Relaxed structures: Pm-3m NbIr3(100) on Pm-3m TmAu(100)

4 cells of NbIr3(100) on 5 of TmAu(100), with [001] along [012]; the film is strained by +0.9% and +0.9% in the plane and −0.5% along its normal. The learned potential PET-MAD placed the film on the substrate, for up to three pairs of terminations. DFT then relaxed up to 6 Å on each side of the interface, with the rest of the substrate held and the rest of the film rigid, and the same atoms of each slab alone.

The interface (20 Au, 36 Ir, 12 Nb and 20 Tm atoms), relaxed in r2SCAN+rVV10:
88
Lattice="3.5095 7.0191 0 -7.0191 3.5095 0 0 0 38.4" pbc="T T F"
Au -1.764 1.756 7.045
Au -5.273 5.265 7.045
Au -1.764 5.265 7.045
Au 1.746 5.265 7.045
Au -1.764 8.775 7.045
Tm -3.516 3.507 8.656
Tm -0.007 3.507 8.656
Tm -3.516 7.017 8.656
Tm -0.007 7.017 8.656
Tm 3.503 7.017 8.656
Au -1.757 1.758 10.508
Au -5.266 5.268 10.508
Au -1.757 5.268 10.508
Au 1.753 5.268 10.508
Au -1.757 8.777 10.508
Tm 0 0 12.305
Tm -3.51 3.51 12.305
Tm 0 3.51 12.305
Tm -3.51 7.019 12.305
Tm 0 7.019 12.305
Au -1.755 1.755 14.06
Au -5.264 5.264 14.06
Au -1.755 5.264 14.06
Au 1.755 5.264 14.06
Au -1.755 8.774 14.06
Tm -0.002 3.503 15.812
Tm -3.512 3.523 15.895
Tm -3.505 6.996 15.896
Tm 0.01 7.024 15.895
Tm 3.492 7.01 15.895
Au -1.713 1.813 17.54
Au -1.67 5.195 17.542
Au 1.699 5.204 17.519
Au -5.331 5.309 17.519
Au -1.762 8.768 17.52
Tm 0.03 3.49 19.34
Tm -3.849 3.635 19.474
Tm -3.184 6.856 19.485
Tm 0.094 7.397 19.546
Tm -3.647 10.108 19.547
Ir -1.791 8.746 21.452
Ir -2.63 2.565 21.626
Ir -6.15 4.419 21.634
Ir -0.945 6.05 21.626
Ir -4.47 7.901 21.618
Ir -3.551 5.234 21.66
Ir 1.718 6.987 21.67
Ir -0.042 3.48 21.833
Nb -0.082 7.864 23.362
Nb -3.505 9.621 23.361
Ir -0.918 1.687 23.524
Ir -4.423 3.439 23.465
Nb -1.832 4.363 23.47
Ir 0.841 5.269 23.524
Nb -5.267 6.111 23.469
Ir -2.672 7.03 23.459
Ir -1.794 8.743 25.446
Ir -2.674 2.601 25.456
Ir -0.039 3.478 25.466
Ir -6.178 4.347 25.456
Ir -3.548 5.234 25.462
Ir -0.92 6.12 25.456
Ir 1.716 6.988 25.461
Ir -4.422 7.866 25.455
Nb -1.794 4.356 27.311
Nb -5.303 6.111 27.311
Nb -0.039 7.866 27.311
Nb -3.549 9.621 27.311
Ir -0.916 1.724 27.366
Ir -4.426 3.479 27.366
Ir 0.839 5.234 27.366
Ir -2.671 6.989 27.366
Ir -2.672 2.598 29.32
Ir -0.038 3.479 29.322
Ir -6.182 4.353 29.32
Ir -3.548 5.234 29.322
Ir -0.918 6.108 29.32
Ir 1.717 6.988 29.322
Ir -4.427 7.862 29.32
Ir -1.793 8.743 29.322
Ir -0.913 1.723 31.167
Ir -4.423 3.478 31.167
Nb -1.793 4.356 31.171
Ir 0.842 5.233 31.167
Nb -5.303 6.111 31.171
Ir -2.668 6.987 31.167
Nb -0.039 7.866 31.171
Nb -3.548 9.621 31.171

The strained slab of Pm-3m NbIr3(100) alone (36 Ir and 12 Nb atoms), relaxed in r2SCAN+rVV10:
48
Lattice="3.5095 7.0191 0 -7.0191 3.5095 0 0 0 23.04" pbc="T T F"
Ir -2.682 2.582 6.791
Ir -0.05 3.459 6.791
Ir -6.191 4.336 6.791
Ir -3.559 5.213 6.791
Ir -0.927 6.091 6.791
Ir 1.705 6.968 6.791
Ir -4.437 7.846 6.791
Ir -1.805 8.723 6.791
Nb -1.805 4.337 8.504
Nb -5.314 6.091 8.504
Nb -0.05 7.846 8.504
Nb -3.56 9.601 8.504
Ir -0.927 1.704 8.603
Ir -4.437 3.459 8.603
Ir 0.827 5.214 8.603
Ir -2.682 6.969 8.603
Ir -2.682 2.582 10.554
Ir -0.05 3.459 10.555
Ir -6.192 4.336 10.554
Ir -3.56 5.214 10.555
Ir -0.928 6.091 10.554
Ir 1.705 6.969 10.555
Ir -4.437 7.846 10.554
Ir -1.805 8.724 10.555
Nb -1.805 4.337 12.404
Nb -5.315 6.092 12.404
Nb -0.051 7.846 12.404
Nb -3.56 9.601 12.404
Ir -0.928 1.705 12.459
Ir -4.437 3.459 12.459
Ir 0.827 5.214 12.459
Ir -2.682 6.969 12.459
Ir -2.684 2.578 14.414
Ir -0.05 3.459 14.416
Ir -6.193 4.333 14.414
Ir -3.559 5.214 14.416
Ir -0.929 6.088 14.414
Ir 1.705 6.969 14.416
Ir -4.439 7.843 14.414
Ir -1.804 8.724 14.416
Ir -0.925 1.704 16.261
Ir -4.434 3.458 16.261
Nb -1.805 4.337 16.265
Ir 0.83 5.213 16.261
Nb -5.314 6.092 16.265
Ir -2.679 6.968 16.261
Nb -0.05 7.846 16.265
Nb -3.56 9.601 16.265

The interface (20 Au, 36 Ir, 12 Nb and 20 Tm atoms), relaxed in r2SCAN+rVV10:
88
Lattice="3.5095 7.0191 0 -7.0191 3.5095 0 0 0 38.4" pbc="T T F"
Au -1.764 1.756 6.945
Au -5.273 5.265 6.945
Au -1.764 5.265 6.945
Au 1.746 5.265 6.945
Au -1.764 8.775 6.945
Tm -3.516 3.507 8.556
Tm -0.007 3.507 8.556
Tm -3.516 7.017 8.556
Tm -0.007 7.017 8.556
Tm 3.503 7.017 8.556
Au -1.757 1.758 10.408
Au -5.266 5.268 10.408
Au -1.757 5.268 10.408
Au 1.753 5.268 10.408
Au -1.757 8.777 10.408
Tm 0 0 12.206
Tm -3.51 3.51 12.206
Tm 0 3.51 12.206
Tm -3.51 7.019 12.206
Tm 0 7.019 12.206
Au -1.755 1.755 13.96
Au -5.264 5.264 13.96
Au -1.755 5.264 13.96
Au 1.755 5.264 13.96
Au -1.755 8.774 13.96
Tm -3.506 7.016 15.697
Tm -6.977 3.511 15.796
Tm -3.549 3.508 15.797
Tm 0 3.55 15.794
Tm 0.003 6.978 15.799
Au -1.749 1.753 17.328
Au 1.934 5.213 17.506
Au -1.935 5.304 17.517
Au -5.216 5.456 17.523
Au -1.797 8.603 17.503
Tm 0.191 0.392 19.35
Tm -3.686 3.12 19.343
Tm -0.379 3.688 19.345
Tm 0.407 6.831 19.349
Tm -3.494 7.026 19.373
Ir -1.728 1.742 21.574
Ir -5.242 3.5 21.717
Ir 0.023 5.254 21.717
Nb 0.981 2.57 21.771
Nb -2.556 4.456 21.773
Nb 2.603 6.053 21.776
Nb -0.933 7.94 21.776
Ir -3.486 7.009 21.946
Ir 0.001 0.871 23.606
Ir -3.463 2.619 23.605
Ir -0.857 3.477 23.605
Ir 0.904 7.032 23.606
Ir 1.745 4.387 23.66
Ir -4.374 5.22 23.66
Ir -1.697 6.12 23.66
Ir -2.598 8.797 23.66
Ir -1.731 1.745 25.573
Nb 0.893 2.616 25.62
Ir -5.24 3.499 25.592
Nb -2.603 4.369 25.619
Ir 0.024 5.254 25.592
Nb 2.651 6.139 25.619
Ir -3.486 7.009 25.593
Nb -0.846 7.891 25.62
Ir 0.023 0.867 27.491
Ir -3.486 2.622 27.491
Ir -0.853 3.499 27.49
Ir 1.778 4.377 27.491
Ir -4.363 5.254 27.49
Ir -1.732 6.131 27.491
Ir 0.901 7.009 27.49
Ir -2.608 8.764 27.49
Ir -1.73 1.744 29.46
Nb 0.904 2.623 29.526
Ir -5.24 3.498 29.46
Nb -2.606 4.378 29.526
Ir 0.024 5.253 29.46
Nb 2.658 6.133 29.526
Ir -3.485 7.008 29.46
Nb -0.851 7.888 29.526
Ir 0.027 0.868 31.266
Ir -3.482 2.623 31.266
Ir -0.851 3.496 31.266
Ir 1.782 4.378 31.266
Ir -4.36 5.251 31.266
Ir -1.728 6.132 31.266
Ir 0.904 7.006 31.266
Ir -2.605 8.761 31.266

The strained slab of Pm-3m NbIr3(100) alone (36 Ir and 12 Nb atoms), relaxed in r2SCAN+rVV10:
48
Lattice="3.5095 7.0191 0 -7.0191 3.5095 0 0 0 23.04" pbc="T T F"
Ir -1.724 1.738 6.832
Nb 0.907 2.616 6.772
Ir -5.234 3.493 6.832
Nb -2.602 4.371 6.772
Ir 0.03 5.248 6.832
Nb 2.662 6.126 6.772
Ir -3.479 7.002 6.832
Nb -0.848 7.88 6.772
Ir 0.03 0.861 8.637
Ir -3.479 2.616 8.637
Ir -0.847 3.493 8.636
Ir 1.785 4.37 8.637
Ir -4.357 5.248 8.636
Ir -1.725 6.125 8.637
Ir 0.907 7.003 8.636
Ir -2.602 8.757 8.636
Ir -1.725 1.738 10.612
Nb 0.907 2.616 10.618
Ir -5.234 3.493 10.611
Nb -2.602 4.371 10.618
Ir 0.03 5.248 10.611
Nb 2.662 6.125 10.618
Ir -3.48 7.003 10.612
Nb -0.847 7.88 10.618
Ir 0.029 0.861 12.492
Ir -3.48 2.615 12.492
Ir -0.847 3.493 12.492
Ir 1.784 4.37 12.492
Ir -4.357 5.248 12.492
Ir -1.726 6.125 12.492
Ir 0.908 7.003 12.492
Ir -2.602 8.758 12.492
Ir -1.724 1.737 14.462
Nb 0.91 2.617 14.527
Ir -5.234 3.492 14.462
Nb -2.6 4.372 14.527
Ir 0.03 5.247 14.462
Nb 2.664 6.127 14.527
Ir -3.479 7.002 14.462
Nb -0.845 7.881 14.527
Ir 0.033 0.862 16.267
Ir -3.476 2.616 16.267
Ir -0.844 3.49 16.267
Ir 1.788 4.371 16.267
Ir -4.354 5.245 16.267
Ir -1.722 6.126 16.267
Ir 0.91 7 16.267
Ir -2.599 8.754 16.267

The interface (20 Au, 36 Ir, 12 Nb and 20 Tm atoms), relaxed in r2SCAN+rVV10:
88
Lattice="3.5095 7.0191 0 -7.0191 3.5095 0 0 0 38.4" pbc="T T F"
Tm 0 0.005 7.155
Tm -3.51 3.515 7.155
Tm 0 3.515 7.155
Tm -3.51 7.024 7.155
Tm 0 7.024 7.155
Au -1.757 1.76 8.808
Au -5.267 5.27 8.808
Au -1.757 5.27 8.808
Au 1.752 5.27 8.808
Au -1.757 8.779 8.808
Tm 0.001 0.002 10.726
Tm -3.508 3.511 10.726
Tm 0.001 3.511 10.726
Tm -3.508 7.021 10.726
Tm 0.001 7.021 10.726
Au -1.755 1.755 12.547
Au -5.264 5.264 12.547
Au -1.755 5.264 12.547
Au 1.755 5.264 12.547
Au -1.755 8.774 12.547
Tm 0 0 14.302
Tm -3.51 3.51 14.302
Tm 0 3.51 14.302
Tm -3.51 7.019 14.302
Tm 0 7.019 14.302
Au -1.895 1.81 15.951
Au -5.119 5.232 15.998
Au -1.896 5.272 16.106
Au 2.09 5.241 16.212
Au -1.823 8.873 16.156
Tm -0.021 3.39 17.508
Tm 0.132 6.942 17.597
Tm -3.582 3.598 18.021
Tm -3.383 7.01 18.134
Tm -3.395 10.339 18.644
Au -1.528 5.121 19.196
Au 1.508 5.085 19.206
Au -1.695 1.862 19.401
Au -1.155 8.471 19.444
Au -5.574 5.636 19.46
Ir 0.161 0.78 21.535
Nb 1.104 6.935 21.545
Ir -3.31 2.578 21.574
Nb -0.69 3.464 21.583
Ir 1.971 4.288 21.626
Nb -4.087 5.182 21.612
Ir -1.568 6.133 21.604
Nb -2.541 8.724 21.669
Ir -1.559 1.699 23.427
Ir 1.074 2.558 23.436
Ir -5.073 3.462 23.437
Ir -0.671 7.847 23.448
Ir -2.415 4.323 23.46
Ir 0.199 5.211 23.45
Ir 2.794 6.101 23.475
Ir -3.314 6.943 23.489
Ir 0.194 0.822 25.409
Ir -3.309 2.576 25.407
Ir 1.944 4.331 25.416
Ir -1.554 6.079 25.416
Nb -0.673 3.448 25.456
Nb -4.2 5.202 25.468
Nb 1.062 6.966 25.467
Nb -2.427 8.72 25.459
Ir -1.56 1.697 27.319
Ir 1.073 2.575 27.319
Ir -5.069 3.452 27.319
Ir -2.436 4.329 27.319
Ir 0.195 5.206 27.319
Ir 2.828 6.084 27.319
Ir -3.315 6.961 27.319
Ir -0.682 7.839 27.319
Ir 0.196 0.819 29.288
Ir -3.313 2.574 29.288
Ir 1.951 4.328 29.288
Ir -1.559 6.083 29.288
Nb -0.679 3.453 29.354
Nb -4.189 5.208 29.354
Nb 1.075 6.963 29.354
Nb -2.434 8.718 29.354
Ir -1.556 1.698 31.094
Ir 1.076 2.571 31.094
Ir -5.066 3.453 31.094
Ir -2.433 4.326 31.094
Ir 0.199 5.207 31.094
Ir 2.831 6.081 31.094
Ir -3.311 6.962 31.094
Ir -0.679 7.836 31.094
